Relaxed crystal structures

Fe3Pd2Pt (P4/mmm), relaxed in r2SCAN:
{"group": "P4/mmm", "cell": {"a": 2.718, "c": 11.188}, "sites": [["Pt", "1c", 0.5, 0.5, 0], ["Fe", "2g", 0, 0, 0.1665], ["Pd", "2h", 0.5, 0.5, 0.3339], ["Fe", "1b", 0, 0, 0.5]]}

Fe2Pd2Pt (I4/mmm), relaxed in r2SCAN:
{"group": "I4/mmm", "cell": {"a": 2.738, "c": 18.746}, "sites": [["Pt", "2a", 0, 0, 0], ["Fe", "4e", 0, 0, 0.4014], ["Pd", "4e", 0, 0, 0.1949]]}

Fe3IrPd2 (P4/mmm), relaxed in r2SCAN:
{"group": "P4/mmm", "cell": {"a": 2.781, "c": 10.579}, "sites": [["Ir", "1c", 0.5, 0.5, 0], ["Fe", "2g", 0, 0, 0.1595], ["Pd", "2h", 0.5, 0.5, 0.3337], ["Fe", "1b", 0, 0, 0.5]]}

FePdPt (P4mm), relaxed in r2SCAN:
{"group": "P4mm", "cell": {"a": 2.738, "c": 11.42}, "sites": [["Fe", "1a", 0, 0, 0], ["Pt", "1b", 0.5, 0.5, 0.162], ["Fe", "1a", 0, 0, 0.3258], ["Pt", "1b", 0.5, 0.5, 0.4834], ["Pd", "1a", 0, 0, 0.6637], ["Pd", "1b", 0.5, 0.5, 0.8428]]}

Fe6IrPd4Pt (P4/mmm), relaxed in r2SCAN:
{"group": "P4/mmm", "cell": {"a": 3.874, "c": 10.995}, "sites": [["Ir", "1a", 0, 0, 0], ["Pt", "1c", 0.5, 0.5, 0], ["Fe", "4i", 0, 0.5, 0.1637], ["Pd", "2g", 0, 0, 0.3322], ["Pd", "2h", 0.5, 0.5, 0.3324], ["Fe", "2e", 0, 0.5, 0.5]]}
